Relaxed crystal structures

PbCrSiO5 (P-1), relaxed in r2SCAN+U:
{"group": "P-1", "cell": {"a": 5.596, "b": 5.482, "c": 7.004, "alpha": 101.96, "beta": 106.8, "gamma": 105.56}, "sites": [["Pb", "2i", 0.8246, 0.163, 0.271], ["Cr", "1h", 0.5, 0.5, 0.5], ["Cr", "1e", 0.5, 0.5, 0], ["Si", "2i", 0.8201, 0.1894, 0.7684], ["O", "2i", 0.4212, 0.5353, 0.7374], ["O", "2i", 0.129, 0.2504, 0.9145], ["O", "2i", 0.7207, 0.8891, 0.6056], ["O", "2i", 0.1941, 0.5973, 0.3652], ["O", "2i", 0.3644, 0.7912, 0.0868]]}

NiCrSiO5 (C2/c), relaxed in r2SCAN+U:
{"group": "C2/c", "cell": {"a": 6.135, "b": 8.446, "c": 6.853, "beta": 114.02}, "sites": [["Ni", "4e", 0, 0.1904, 0.25], ["Cr", "4b", 0.5, 0, 0.5], ["Si", "4e", 0, 0.1841, 0.75], ["O", "4e", 0.5, 0.0813, 0.75], ["O", "8f", 0.1842, 0.0656, 0.925], ["O", "8f", 0.3662, 0.2056, 0.3656]]}

Cr2SiO6 (P42/mnm), relaxed in r2SCAN+U:
{"group": "P4_2/mnm", "cell": {"a": 4.336, "c": 8.519}, "sites": [["Si", "2a", 0, 0, 0], ["Cr", "4e", 0, 0, 0.3333], ["O", "4f", 0.2904, 0.2904, 0], ["O", "8j", 0.3083, 0.3083, 0.3423]]}

CrSiO4 (I41md), relaxed in r2SCAN+U:
{"group": "I4_1md", "cell": {"a": 6.045, "c": 5.646}, "sites": [["Cr", "4a", 0, 0, 0], ["Si", "4a", 0, 0, 0.4993], ["O", "8b", 0, 0.1944, 0.2642], ["O", "8b", 0, 0.1975, 0.731]]}
